Relaxed surfaces of Sc2Rh5SiB2 (P4/mbm)

Miller indices refer to the conventional cell with roughly a = 9.1 Å, c = 3.1 Å. A slab's termination, or an adsorbate's site, needn't be the most stable one. Unless it was free, the lattice is the bulk crystal's, which may come from another functional.

A (001) slab (16 B, 40 Rh, 16 Sc and 8 Si atoms), relaxed in r2SCAN with the first 40 atoms held:
80
Lattice="9.1062 0 0 0 9.1062 0 0 0 25.7658" pbc="T T F"
Si 0 0 10.555
B 5.683 1.13 10.555
Sc 2.964 1.589 10.555
Sc 7.517 2.964 10.555
B 1.13 3.423 10.555
Si 4.553 4.553 10.555
B 7.976 5.683 10.555
Sc 1.589 6.142 10.555
Sc 6.142 7.517 10.555
B 3.423 7.976 10.555
Rh 4.553 0 12.107
Rh 7.173 0.646 12.107
Rh 0.646 1.933 12.107
Rh 5.2 2.62 12.107
Rh 2.62 3.907 12.107
Rh 0 4.553 12.107
Rh 6.486 5.2 12.107
Rh 3.907 6.486 12.107
Rh 8.46 7.173 12.107
Rh 1.933 8.46 12.107
Si 0 0 13.659
B 5.683 1.13 13.659
Sc 2.964 1.589 13.659
Sc 7.517 2.964 13.659
B 1.13 3.423 13.659
Si 4.553 4.553 13.659
B 7.976 5.683 13.659
Sc 1.589 6.142 13.659
Sc 6.142 7.517 13.659
B 3.423 7.976 13.659
Rh 4.553 0 15.211
Rh 7.173 0.646 15.211
Rh 0.646 1.933 15.211
Rh 5.2 2.62 15.211
Rh 2.62 3.907 15.211
Rh 0 4.553 15.211
Rh 6.486 5.2 15.211
Rh 3.907 6.486 15.211
Rh 8.46 7.173 15.211
Rh 1.933 8.46 15.211
Sc 2.994 1.559 7.315
Sc 7.547 2.994 7.315
Sc 1.559 6.113 7.315
Sc 6.113 7.547 7.315
B 5.71 1.157 7.535
B 1.157 3.396 7.535
B 7.949 5.71 7.535
B 3.396 7.949 7.535
Si 0 0 7.569
Si 4.553 4.553 7.569
Rh 4.553 0 8.947
Rh 0 4.553 8.947
Rh 7.16 0.661 8.982
Rh 0.661 1.946 8.982
Rh 5.214 2.607 8.982
Rh 2.607 3.892 8.982
Rh 6.499 5.214 8.982
Rh 3.892 6.499 8.982
Rh 8.445 7.16 8.982
Rh 1.946 8.445 8.982
Si 0 0 16.714
Si 4.553 4.553 16.714
B 5.662 1.109 16.827
B 1.109 3.444 16.827
B 7.998 5.662 16.827
B 3.444 7.998 16.827
Sc 2.971 1.582 16.884
Sc 7.524 2.971 16.884
Sc 1.582 6.135 16.884
Sc 6.135 7.524 16.884
Rh 7.223 0.625 18.086
Rh 0.625 1.883 18.086
Rh 5.178 2.67 18.086
Rh 2.67 3.928 18.086
Rh 6.436 5.178 18.086
Rh 3.928 6.436 18.086
Rh 8.481 7.223 18.086
Rh 1.883 8.481 18.086
Rh 4.553 0 18.241
Rh 0 4.553 18.241

A (311) slab (20 B, 50 Rh, 20 Sc and 10 Si atoms), relaxed in r2SCAN:
100
Lattice="9.6209 0 0 -3.0054 12.6741 0 0 0 25.4591" pbc="T T F"
Rh 2.399 12.642 7.785
B 1.188 4.262 8.132
Sc -0.464 7.841 8.116
Sc 4.094 10.042 8.12
Rh 2.08 2.418 8.408
B 6.455 1.56 8.491
Rh -0.783 5.173 8.511
Si 6.507 6.255 8.485
B 6.497 11.003 8.539
Sc -0.554 2.355 8.634
Rh 1.685 6.322 8.598
Rh 6.578 8.924 8.642
Si 0.202 12.607 8.627
Rh 5.03 12.58 8.576
Sc 3.856 4.513 8.692
Rh 6.477 3.723 8.767
B 2.295 8.391 8.848
Rh 4.21 7.377 8.882
Rh 1.414 10.35 9.031
Rh 0.921 0.003 9.612
Rh 4.564 1.873 9.667
Sc -1.18 10.174 10.032
B 0.191 6.191 10.072
Rh 1.172 4.189 10.272
Sc 3.068 12.083 10.267
Rh 7.874 7.204 10.508
B 8.623 0.366 10.557
Rh 7.112 1.913 10.62
B 5.502 3.552 10.593
Rh 0.741 8.276 10.59
Rh 5.662 10.81 10.554
Si 2.263 1.914 10.701
Si 5.541 8.266 10.687
Rh 5.484 5.703 10.807
Rh 3.252 9.31 10.833
Sc 8.108 4.386 10.921
Sc 2.811 6.436 10.992
B 1.333 10.348 11.128
Rh 0.35 12.338 11.133
Rh -0.026 2.011 11.698
Rh 3.606 3.803 11.679
B -0.776 8.166 12.144
Rh 0.211 6.148 12.255
Sc -2.208 12.041 12.301
Sc 5.091 1.392 12.388
Rh 7.727 0.105 12.563
Rh 6.936 9.164 12.57
B 7.671 2.292 12.713
Si 1.304 3.882 12.73
Rh 6.115 3.882 12.73
B 4.559 5.472 12.746
Rh -0.198 10.219 12.73
Si 4.612 10.219 12.73
Rh 4.502 7.659 12.896
Rh 2.288 11.274 12.889
Sc 7.138 6.372 13.071
Rh 2.397 1.616 13.204
Sc 1.811 8.398 13.158
B 0.379 12.272 13.315
Rh 8.623 3.961 13.78
Rh 2.634 5.753 13.761
Rh -0.747 8.1 14.326
B -1.73 10.091 14.331
Sc -0.202 1.328 14.467
Sc 4.122 3.378 14.538
Rh 5.972 11.128 14.626
Rh 6.746 2.061 14.652
Si 0.346 5.85 14.758
Rh 5.117 5.851 14.839
Si 3.683 12.172 14.772
B 6.727 4.212 14.866
B 3.606 7.398 14.902
Rh 3.562 9.628 14.905
Rh -1.138 12.162 14.869
Rh 4.356 0.56 14.951
Rh 1.436 3.575 15.187
Sc 6.156 8.355 15.192
B 2.417 1.573 15.387
Sc 0.783 10.264 15.427
Rh 7.665 5.89 15.792
Rh 1.688 7.761 15.847
Rh -1.811 10.088 16.428
Rh 8.019 0.387 16.578
B -2.692 12.047 16.611
Rh 5.752 4.041 16.692
Sc 8.373 3.251 16.767
Sc 3.162 5.409 16.825
Si -0.599 7.831 16.832
Rh 2.646 11.514 16.818
Rh 0.924 1.442 16.861
Rh 3.392 2.591 16.948
Rh 4.194 7.858 16.883
B 2.727 9.435 16.92
Si 5.723 1.509 16.974
B 5.774 6.204 16.968
Rh 0.529 5.346 17.051
B 1.42 3.501 17.328
Sc 5.13 10.396 17.339
Sc 0.067 12.597 17.343
Rh 6.825 7.796 17.674

A (110) slab (16 B, 40 Rh, 16 Sc and 8 Si atoms), relaxed in r2SCAN:
80
Lattice="6.209 0 0 0 12.8782 0 0 0 27.7782" pbc="T T F"
Si 0 0.075 7.726
Si 0 6.364 7.726
Rh 1.479 1.81 8.424
Rh 4.73 1.81 8.424
Rh 1.479 4.629 8.424
Rh 4.73 4.629 8.424
Sc 0 9.659 8.517
Sc 3.105 9.659 8.529
B 0 3.22 8.843
B 3.105 3.22 8.853
Rh 1.478 7.419 9.248
Rh 4.731 7.419 9.248
Rh 1.478 11.898 9.248
Rh 4.731 11.898 9.248
Sc 3.105 0.987 10.536
Sc 3.105 5.452 10.536
B 3.105 8.02 10.624
B 3.105 11.297 10.624
Sc 0 1.003 10.681
Rh 1.574 3.22 10.673
Rh 4.635 3.22 10.673
Sc 0 5.436 10.681
B 0 8.066 10.673
Rh 1.583 9.659 10.681
Rh 4.626 9.659 10.681
B 0 11.251 10.673
Rh 1.57 7.339 12.073
Rh 4.639 7.339 12.073
Rh 1.57 11.978 12.073
Rh 4.639 11.978 12.073
B 0 3.22 12.222
B 3.105 3.22 12.217
Sc 0 9.659 12.922
Sc 3.105 9.659 12.945
Rh 1.563 1.825 12.978
Rh 4.647 1.825 12.978
Rh 1.563 4.614 12.978
Rh 4.647 4.614 12.978
Si 0 0.003 13.889
Si 0 6.436 13.889
Si 3.105 6.442 13.889
Si 3.105 12.875 13.889
Sc 0 3.22 14.833
Rh 1.542 8.264 14.8
Rh 4.667 8.264 14.8
Rh 1.542 11.053 14.8
Rh 4.667 11.053 14.8
Sc 3.105 3.22 14.856
B 0 9.659 15.561
B 3.105 9.659 15.557
Rh 1.535 0.9 15.706
Rh 4.674 0.9 15.706
Rh 1.535 5.539 15.706
Rh 4.674 5.539 15.706
B 3.105 1.627 17.105
Rh 1.522 3.22 17.097
Rh 4.688 3.22 17.097
B 3.105 4.812 17.105
Sc 3.105 7.442 17.097
Rh 1.531 9.659 17.105
Rh 4.678 9.659 17.105
Sc 3.105 11.875 17.097
B 0 1.581 17.155
B 0 4.858 17.155
Sc 0 7.426 17.242
Sc 0 11.892 17.242
Rh 1.627 0.98 18.531
Rh 4.582 0.98 18.531
Rh 1.627 5.459 18.531
Rh 4.582 5.459 18.531
B 0 9.659 18.925
B 3.105 9.659 18.935
Sc 0 3.22 19.249
Sc 3.105 3.22 19.261
Rh 1.625 8.249 19.355
Rh 4.584 8.249 19.355
Rh 1.625 11.068 19.355
Rh 4.584 11.068 19.355
Si 3.105 6.514 20.053
Si 3.105 12.803 20.053

A (221) slab (20 B, 50 Rh, 20 Sc and 10 Si atoms), relaxed in r2SCAN with the first 30 atoms held:
100
Lattice="11.0216 0 0 3.4979 10.4518 0 0 0 26.0739" pbc="T T F"
Rh 6.801 7.143 11.288
Rh 5.17 9.408 11.288
Sc 7.96 9.697 11.477
Rh 6.649 0.82 11.92
B 12.101 4.744 11.928
Rh 2.887 6.045 11.92
B 4.696 7.347 11.912
Sc 8.836 2.394 12.362
Rh 11.626 2.683 12.551
Rh 9.996 4.948 12.551
Rh 6.115 3.281 12.888
Rh 12.312 9.984 12.888
Si 0.264 0.19 13.037
B 4.841 1.487 13.037
Sc 3.326 3.592 13.037
Si 7.524 5.416 13.037
Sc 11.722 7.24 13.037
B 10.206 9.345 13.037
Rh 2.736 0.848 13.186
Rh 8.932 7.551 13.186
Rh 5.052 5.884 13.523
Rh 3.422 8.149 13.523
Sc 6.211 8.438 13.712
B 2.947 6.088 14.146
B 10.352 3.485 14.162
Rh 12.16 4.786 14.154
Rh 8.398 10.012 14.154
Sc 7.088 1.135 14.597
Rh 9.877 1.424 14.786
Rh 8.247 3.689 14.786
B 4.353 7.101 7.579
Rh 6.01 8.293 7.564
Sc 12.297 4.885 7.943
Rh 3.978 5.101 8.266
Rh 13.359 7.379 8.266
Sc 6.788 6.021 8.423
Sc 4.102 9.753 8.423
Si 3.689 2.644 8.554
Si 10.938 7.885 8.554
B 10.114 1.318 8.67
Rh 1.08 1.962 8.71
B 8.222 3.947 8.67
Rh 9.463 5.628 8.71
Rh 6.11 3.359 8.867
Rh 12.384 9.954 8.867
Sc 6.103 0.426 9.046
Rh 3.314 0.22 9.19
Rh 8.52 8.299 9.19
B 6.427 8.593 9.584
Rh 8.311 2.015 9.693
B 2.752 5.948 9.72
Rh 4.618 7.291 9.732
Sc 10.478 3.575 10.014
Rh 2.291 3.897 10.372
Rh 11.683 6.162 10.372
Rh 10.518 0.759 10.747
Rh 7.82 4.507 10.747
B 8.377 0.09 10.789
Si 1.962 1.395 10.843
B 6.506 2.689 10.789
Sc 5.064 4.85 10.801
Si 9.205 6.644 10.843
Sc 13.466 8.488 10.801
Rh 4.429 2.076 10.985
Rh 10.634 8.767 10.985
Rh 4.399 2.059 15.089
Rh 10.608 8.744 15.089
Sc 1.546 2.323 15.245
Si 5.841 4.195 15.233
Sc 9.953 5.955 15.245
Si 13.092 9.434 15.233
B 3.157 0.288 15.306
B 8.534 8.129 15.306
Rh 7.227 6.31 15.361
Rh 4.515 10.077 15.361
Rh 3.372 4.662 15.696
Rh 12.751 6.944 15.696
Sc 4.544 7.238 15.956
B 12.326 4.906 16.331
Rh 6.786 8.852 16.349
Rh 10.379 3.505 16.423
B 8.626 2.242 16.523
Rh 8.246 0.191 16.86
Rh 6.56 2.533 16.86
Sc 8.921 10.389 17.02
Rh 2.632 0.897 17.217
Rh 8.946 7.437 17.217
Rh 5.536 5.132 17.415
Rh 13.883 8.847 17.415
Si 4.168 2.942 17.518
B 6.855 6.86 17.505
Si 11.372 8.245 17.518
B 4.919 9.549 17.505
Sc 10.789 1.071 17.595
Sc 8.202 4.666 17.595
Rh 1.756 3.461 17.76
Rh 11.099 5.793 17.76
Sc 2.862 6.027 18.184
B 10.95 3.916 18.406
Rh 5.219 7.724 18.402

A (221) slab (20 B, 50 Rh, 20 Sc and 10 Si atoms), relaxed in r2SCAN with the first 30 atoms held:
100
Lattice="11.0216 0 0 3.4979 10.4518 0 0 0 26.066" pbc="T T F"
Rh 5.052 5.884 11.28
Rh 3.422 8.149 11.28
Sc 6.211 8.438 11.469
B 10.352 3.485 11.92
Rh 12.16 4.786 11.912
B 2.947 6.088 11.904
Rh 8.398 10.012 11.912
Sc 7.088 1.135 12.354
Rh 9.877 1.424 12.543
Rh 8.247 3.689 12.543
Rh 4.366 2.022 12.88
Rh 10.563 8.725 12.88
B 3.092 0.228 13.029
Sc 1.577 2.333 13.029
Si 5.775 4.157 13.029
Sc 9.973 5.981 13.029
B 8.457 8.086 13.029
Si 13.035 9.383 13.029
Rh 7.183 6.292 13.178
Rh 4.485 10.041 13.178
Rh 3.303 4.625 13.515
Rh 12.694 6.89 13.515
Sc 4.462 7.179 13.704
Rh 10.411 3.527 14.146
B 12.219 4.829 14.138
Rh 6.649 8.753 14.146
B 8.603 2.226 14.154
Sc 8.836 10.328 14.589
Rh 8.128 0.165 14.778
Rh 6.498 2.43 14.778
B 2.365 5.669 7.659
Sc 10.512 3.6 7.942
Rh 2.214 3.786 8.3
Rh 11.553 6.124 8.3
Sc 5.063 4.923 8.449
Sc 13.536 8.465 8.449
Si 1.91 1.332 8.552
B 6.417 2.747 8.644
Si 9.129 6.614 8.552
B 11.901 10.44 8.644
Rh 10.363 0.69 8.703
Rh 7.705 4.383 8.703
Rh 4.36 2.142 8.859
Rh 10.675 8.681 8.859
Sc 7.88 9.64 9.045
Rh 6.747 7.062 9.203
Rh 5.076 9.383 9.203
B 4.674 7.331 9.545
Rh 6.57 0.762 9.673
B 12.01 4.678 9.747
Rh 2.914 6.065 9.655
Sc 8.712 2.305 9.998
Rh 11.565 2.635 10.367
Rh 9.931 4.905 10.367
Rh 6.072 3.255 10.737
Rh 12.274 9.951 10.737
Si 0.222 0.141 10.835
B 4.766 1.431 10.767
Sc 3.342 3.611 10.821
Si 7.464 5.392 10.835
Sc 11.745 7.249 10.821
B 10.129 9.291 10.767
Rh 2.69 0.829 10.975
Rh 8.9 7.514 10.975
Rh 2.667 0.802 15.081
Rh 8.867 7.501 15.081
Si 4.097 2.939 15.23
Si 11.347 8.178 15.23
Sc 10.849 1.08 15.262
Sc 8.229 4.72 15.262
Rh 5.475 5.06 15.35
B 6.787 6.875 15.286
Rh 13.796 8.812 15.35
B 4.911 9.48 15.286
Rh 1.614 3.403 15.691
Rh 10.999 5.677 15.691
Sc 2.785 5.971 15.953
Rh 8.682 2.283 16.33
Rh 5.041 7.595 16.345
B 10.56 3.635 16.362
B 6.873 0.981 16.487
Rh 4.788 1.289 16.886
Rh 10.001 9.357 16.886
Sc 7.194 9.146 17.021
Rh 7.196 6.216 17.207
Rh 4.417 10.077 17.207
Rh 3.764 3.874 17.41
Rh 12.128 7.566 17.41
Si 2.36 1.684 17.515
B 5.063 5.633 17.471
Si 9.606 6.93 17.515
B 3.187 8.239 17.471
Sc 6.469 3.534 17.607
Sc 12.664 10.238 17.607
Rh 10.964 2.199 17.797
Rh 9.327 4.474 17.797
Sc 12.093 4.738 18.177
Rh 3.457 6.456 18.418
Rh 7.304 1.291 18.513
B 8.955 2.479 18.478

A (311) slab (20 B, 50 Rh, 20 Sc and 10 Si atoms), relaxed in r2SCAN with the first 36 atoms held:
100
Lattice="9.6209 0 0 -3.0054 12.6741 0 0 0 24.9336" pbc="T T F"
B 8.687 0.258 10.611
Si 2.306 1.838 10.618
Rh 7.116 1.838 10.618
B 5.546 3.418 10.626
Rh 0.803 8.175 10.618
Si 5.614 8.175 10.618
Rh 5.503 5.619 10.757
Rh 3.283 9.228 10.776
Sc 8.119 4.358 10.937
Sc 2.808 6.368 11.036
B 1.372 10.263 11.15
Rh 0.413 12.246 11.057
Rh -0.025 1.962 11.675
Rh 3.635 3.758 11.672
B -0.767 8.131 12.198
Rh 0.191 6.148 12.291
Sc -2.203 12.026 12.312
Sc 5.112 1.362 12.411
Rh 7.728 0.101 12.59
Rh 6.943 9.167 12.572
B 7.685 2.302 12.722
Si 1.304 3.882 12.73
Rh 6.115 3.882 12.73
B 4.544 5.462 12.737
Rh -0.198 10.219 12.73
Si 4.612 10.219 12.73
Rh 4.501 7.663 12.869
Rh 2.281 11.272 12.887
Sc 7.118 6.402 13.048
Sc 1.806 8.412 13.147
Rh 2.417 1.616 13.169
B 0.37 12.307 13.261
Rh 8.594 4.005 13.787
Rh 2.633 5.802 13.784
B -1.769 10.175 14.309
Rh -0.81 8.192 14.402
Rh -1.088 10.791 7.744
Rh 2.44 12.544 7.747
B 1.188 4.217 8.119
Sc -0.319 7.967 8.071
Sc 4.157 9.968 8.135
Rh 2.095 2.389 8.355
B 6.49 1.469 8.483
Rh -0.753 5.139 8.516
Si 6.558 6.181 8.492
B 6.607 10.944 8.458
Rh 1.735 6.246 8.607
Rh 6.642 8.795 8.558
Rh 5.068 12.529 8.588
Si 0.246 12.557 8.582
Sc -0.544 2.314 8.662
Sc 3.892 4.438 8.721
Rh 6.507 3.646 8.765
Rh 4.26 7.304 8.851
B 2.354 8.303 8.854
Rh 1.422 10.203 9.002
Rh 0.942 0.01 9.641
Rh 4.589 1.798 9.631
B 0.215 6.144 10.06
Sc -1.209 10.023 10.18
Rh 1.192 4.131 10.276
Sc 3.086 12.007 10.253
Rh 7.912 7.158 10.499
Rh 5.688 10.744 10.523
Sc -0.201 1.363 14.459
Sc 4.11 3.401 14.514
Rh 5.96 11.153 14.634
Rh 6.742 2.095 14.664
Si 0.323 5.89 14.752
Rh 5.11 5.886 14.814
Si 3.666 12.207 14.787
Rh 4.338 0.591 14.947
B 6.73 4.257 14.861
B 3.591 7.447 14.881
Rh 3.566 9.655 14.912
Rh -1.15 12.218 14.87
Rh 1.422 3.612 15.175
Sc 6.214 8.354 15.297
B 2.404 1.612 15.373
Sc 0.776 10.314 15.41
Rh 7.594 5.977 15.862
Rh 1.685 7.815 15.872
Rh -1.8 10.12 16.425
Rh 8.008 0.441 16.589
B -2.687 12.095 16.627
Rh 5.729 4.075 16.678
Sc 8.364 3.314 16.763
Sc 3.14 5.41 16.817
Rh 4.244 7.808 16.844
Si -0.681 7.887 16.829
Rh 2.611 11.562 16.826
Rh 0.908 1.497 16.859
Rh 3.371 2.641 16.937
B 5.714 6.209 16.908
B 2.687 9.465 16.891
Si 5.692 1.54 16.958
Rh 0.495 5.415 17.027
Sc 5.044 10.523 17.242
B 1.379 3.556 17.318
Sc 0.037 12.642 17.346

A (211) slab (20 B, 50 Rh, 20 Sc and 10 Si atoms), relaxed in r2SCAN with the first 33 atoms held:
100
Lattice="9.6209 0 0 -2.0036 10.838 0 0 0 26.9491" pbc="T T F"
Rh 3.635 1.836 11.338
Rh 3.283 7.375 11.524
Rh 5.725 8.908 11.526
Sc 3.108 10.18 11.595
B 7.685 0.203 12.083
B 1.372 8.318 12.092
Si 1.304 1.751 12.399
Rh 6.115 1.751 12.399
Rh 0.191 4.059 12.41
Rh 0.413 10.281 12.388
B 4.544 3.3 12.714
B -0.767 6.023 12.705
Sc 7.118 4.161 13.202
Rh 4.501 5.433 13.272
Rh 6.943 6.965 13.273
Rh 8.594 1.666 13.46
Rh -0.198 7.967 13.633
Si 4.612 7.967 13.633
Sc 7.418 9.821 13.575
Sc 1.806 6.113 13.691
Rh 2.633 3.429 13.807
Rh 2.281 8.968 13.993
Rh 4.723 10.501 13.995
Sc 4.11 0.935 14.064
B 6.683 1.796 14.552
B 0.37 9.911 14.561
Rh 1.415 1.037 14.857
Si 0.302 3.345 14.868
Rh 5.113 3.345 14.868
Rh -0.81 5.653 14.878
B 3.542 4.893 15.183
B 7.852 7.616 15.174
Sc 6.116 5.754 15.671
Rh 5.884 9.75 7.615
Rh 2.072 7.485 7.722
Si 1.141 9.666 7.725
B 6.518 0.379 7.867
Rh 2.129 1.158 7.874
B 1.208 3.015 7.934
Sc 9.139 1.072 8.171
Rh 6.505 2.376 8.518
Sc 3.864 3.114 8.538
Rh 8.858 3.815 8.514
Sc -0.426 6.61 8.506
Rh 1.715 4.877 8.744
Si 6.571 4.863 8.656
Rh -1.061 9.423 8.66
Rh 4.664 0.312 8.878
Sc 4.07 8.604 8.976
Rh 4.283 5.829 9.224
Rh 6.655 7.344 9.19
B 6.609 9.481 9.546
B 2.37 6.78 9.61
Si 2.235 0.215 10.018
Rh 7.113 0.195 9.996
Rh 1.371 8.782 10.007
Rh 1.185 2.527 10.061
B 5.487 1.807 10.233
B 0.209 4.533 10.216
Sc 8.118 2.592 10.745
Rh 5.487 3.885 10.861
Rh 7.898 5.415 10.854
Rh 9.585 0.117 11.046
Sc -1.237 8.247 11.072
Sc 2.811 4.549 11.172
Rh 0.765 6.426 11.16
Si 5.586 6.422 11.176
Rh 3.528 6.984 15.705
Rh 5.95 8.521 15.688
Rh 7.637 3.215 15.92
Sc 8.433 0.548 16.045
Rh -1.159 9.514 16.123
Si 3.655 9.508 16.051
Rh 1.642 4.94 16.216
Sc 0.836 7.68 16.157
Rh 5.743 1.211 16.411
Rh 1.333 10.548 16.41
Sc 3.065 2.553 16.47
B 1.414 0.583 17.008
B 5.739 3.304 16.983
Rh 7.778 7.177 17.283
Rh 0.401 2.651 17.361
Si -0.654 4.914 17.36
Rh 4.06 4.936 17.375
B 2.603 6.478 17.747
B 6.906 9.01 17.815
Rh 2.608 8.572 18.002
Rh 5.024 10.048 17.964
Rh 6.654 4.758 18.184
Sc 5.071 7.32 18.27
Rh 9.532 0.144 18.424
Rh 0.696 6.513 18.476
Si 4.761 0.151 18.577
Sc 7.372 1.95 18.621
Rh 2.463 1.259 18.708
Rh 4.745 2.663 18.714
Sc 0.039 9.301 18.691
Sc 2.019 4.23 18.974
B 0.629 1.848 19.241
B 4.953 4.556 19.234

A (201) slab (16 B, 40 Rh, 16 Sc and 8 Si atoms), relaxed in r2SCAN:
80
Lattice="9.1062 0 0 0 11.0216 0 0 0 25.16" pbc="T T F"
Si 4.605 7.719 7.832
Rh 0.565 4.533 8.013
Rh 3.957 10.051 8.047
B 3.449 1.015 8.217
B 1.007 6.479 8.228
Sc 6.135 0.541 8.265
Sc 7.475 6.065 8.271
Rh 7.206 3.324 8.652
Rh 6.5 8.812 8.651
Rh 4.571 2.715 8.829
Sc 3.013 4.863 8.935
Rh 9.089 8.248 8.862
Sc 1.519 10.428 8.916
Rh 2.607 7.602 9.107
Rh 1.93 2.166 9.222
B 8.034 10.147 9.224
B 5.697 4.523 9.326
Rh 8.451 1.099 9.892
Rh 5.22 6.553 9.869
Si 9.1 3.523 10.098
Si 4.595 9.102 10.144
Rh 3.922 0.521 10.307
Rh 0.62 6.014 10.309
B 3.411 2.667 10.615
B 1.119 8.164 10.612
Sc 6.152 2.248 10.905
Sc 7.511 7.734 10.937
Rh 7.181 4.998 11.035
Rh 6.488 10.484 10.978
Rh 4.543 4.421 11.301
Rh 0.007 9.929 11.283
Sc 1.577 1.06 11.648
Sc 2.971 6.565 11.637
Rh 2.636 9.354 11.618
Rh 1.922 3.889 11.692
B 8.002 0.721 11.932
B 5.668 6.205 11.989
Rh 8.465 2.805 12.443
Rh 5.197 8.301 12.429
Si 0.011 5.24 12.586
Si 4.564 10.764 12.574
Rh 3.912 2.178 12.717
Rh 0.644 7.703 12.731
B 3.449 4.262 13.228
B 1.115 9.799 13.171
Rh 6.475 1.094 13.468
Sc 6.13 3.923 13.512
Rh 7.189 6.65 13.542
Sc 7.525 9.439 13.523
Rh 9.096 0.562 13.859
Rh 4.561 6.076 13.877
Rh 2.628 11.007 14.125
Rh 1.935 5.521 14.182
Sc 2.958 8.27 14.223
Sc 1.599 2.734 14.255
B 7.964 2.316 14.545
B 5.672 7.84 14.548
Rh 8.475 4.462 14.853
Rh 5.173 9.99 14.851
Si 0.041 6.903 15.017
Si 4.547 1.46 15.062
Rh 3.897 3.884 15.268
Rh 0.667 9.452 15.291
B 1.144 0.46 15.834
Rh 6.483 2.817 15.938
B 3.481 5.857 15.936
Rh 7.16 8.403 16.053
Sc 7.566 0.119 16.225
Sc 6.072 5.576 16.244
Rh 0.018 2.268 16.331
Rh 4.536 7.756 16.298
Rh 2.653 1.659 16.508
Rh 1.946 7.193 16.509
B 8.002 3.968 16.943
Sc 1.582 4.442 16.895
B 5.56 9.526 16.933
Sc 2.922 9.939 16.89
Rh 5.118 0.45 17.147
Rh 8.51 5.953 17.113
Si 0.052 8.286 17.328

A (301) slab (20 B, 50 Rh, 20 Sc and 10 Si atoms), relaxed in r2SCAN:
100
Lattice="9.1062 0 0 0 13.0256 0 0 0 25.5912" pbc="T T F"
B 3.499 6.085 7.797
Rh 7.171 8.548 7.779
Sc 6.143 5.683 7.921
Rh 3.969 4.067 7.975
Rh 4.484 7.969 8.013
Sc 2.692 9.94 7.96
Si 4.684 1.466 8.062
B 5.69 9.871 8.184
Rh 5.191 12.046 8.326
Rh 1.894 7.418 8.57
Sc 7.484 0.318 8.774
B 1.001 0.626 8.783
Rh 6.459 3.031 8.793
Sc 1.531 4.662 8.775
Si 0.022 9.03 8.968
Rh 0.612 11.613 8.966
Rh -0.001 2.528 9.096
B 8.021 4.438 9.108
Rh 8.446 6.526 9.356
Rh 2.615 1.992 9.489
Rh 7.174 10.596 9.707
B 3.42 8.203 9.809
Rh 3.949 6.04 9.897
Sc 2.986 12.392 9.854
Rh 4.494 10.106 10.05
Sc 6.169 7.891 10.083
Si 4.592 3.587 10.205
B 5.701 12.011 10.326
Rh 5.203 1.094 10.447
Rh 1.903 9.627 10.611
B 1.145 2.796 10.837
Rh 6.493 5.149 10.777
Rh 0.645 0.608 10.929
Sc 1.587 6.838 11.125
Sc 7.517 2.408 11.201
Rh 0.02 4.655 11.157
Si 0.006 11.184 11.221
B 8.007 6.586 11.418
Rh 8.492 8.73 11.526
Rh 2.655 4.199 11.647
Rh 7.199 12.697 11.781
Rh 3.929 8.172 11.939
B 3.425 10.342 11.952
Sc 2.978 1.419 12.176
Rh 4.557 12.212 12.227
Si 4.59 5.719 12.281
Sc 6.173 10.026 12.261
B 5.679 1.088 12.561
Rh 5.208 3.249 12.603
Rh 1.941 11.751 12.713
Rh 6.494 7.264 12.878
Rh 0.655 2.741 12.988
B 1.126 4.901 13.03
Si 0.037 0.271 13.31
Sc 1.62 8.989 13.33
Sc 7.531 4.57 13.415
Rh 0.004 6.803 13.364
B 7.978 8.673 13.639
Rh 8.482 10.843 13.652
Rh 2.646 6.318 13.811
Rh 7.209 1.79 13.944
Rh 3.939 10.285 14.066
B 3.453 12.429 14.173
Rh 4.573 1.335 14.434
Sc 2.964 3.581 14.391
Si 4.559 7.831 14.37
Sc 6.14 12.177 14.466
Rh 5.198 5.381 14.662
Rh 1.94 0.84 14.814
B 5.698 3.193 14.754
Rh 6.456 9.388 14.98
Rh 0.65 4.895 15.145
B 1.148 7.004 15.265
Si 0.039 2.403 15.387
Rh 9.047 8.909 15.542
Sc 1.616 11.124 15.508
Sc 7.539 6.623 15.737
Rh 8.502 12.975 15.694
B 7.973 10.812 15.782
Rh 2.621 8.419 15.884
Rh 7.169 3.998 16.102
Rh 3.893 12.489 16.235
B 3.468 1.551 16.483
Rh 4.553 3.462 16.496
Rh 5.165 7.402 16.626
Si 4.575 9.985 16.624
Sc 6.084 1.327 16.817
Rh 1.906 2.958 16.799
B 5.554 5.363 16.808
Sc 2.931 5.671 16.817
Rh 6.447 11.597 17.021
Rh 0.638 6.969 17.266
B 1.136 9.144 17.407
Si 0.131 4.524 17.529
Rh 8.522 1.922 17.616
Sc 7.245 9.075 17.631
Rh 9.037 11.046 17.578
Sc 1.59 0.306 17.671
Rh 2.618 10.467 17.812
B 8.053 12.93 17.794

A (100) slab (8 B, 20 Rh, 8 Sc and 4 Si atoms), relaxed in r2SCAN with the first 20 atoms held:
40
Lattice="3.1045 0 0 0 9.1062 0 0 0 32.6538" pbc="T T F"
B 0 3.423 12.003
Rh 1.552 1.933 12.487
Si 0 0 13.133
Rh 1.552 4.553 13.133
Rh 1.552 7.173 13.78
B 0 5.683 14.263
Sc 0 2.964 14.722
Rh 1.552 0.646 15.067
Rh 1.552 5.2 15.753
Sc 0 7.517 16.098
B 0 1.13 16.556
Rh 1.552 2.62 17.04
Rh 1.552 0 17.686
Si 0 4.553 17.686
Rh 1.552 6.486 18.333
B 0 7.976 18.817
Sc 0 1.589 19.275
Rh 1.552 3.907 19.62
Rh 1.552 8.46 20.306
Sc 0 6.142 20.651
B 0 1.32 7.794
Rh 1.552 2.662 8.027
Rh 1.552 9.099 8.461
Si 0 4.576 8.654
Rh 1.552 6.461 9.228
B 0 7.959 9.578
Sc 0 1.538 10.204
Rh 1.552 3.904 10.543
Rh 1.552 8.47 11.159
Sc 0 6.149 11.474
B 0 3.414 21.138
Rh 1.552 1.921 21.556
Si 0 0.001 22.288
Rh 1.552 4.502 22.264
Rh 1.552 7.147 22.808
B 0 5.62 23.476
Sc 0 2.873 23.87
Rh 1.552 0.598 24.077
Rh 1.552 5.331 24.841
Sc 0 7.704 24.996
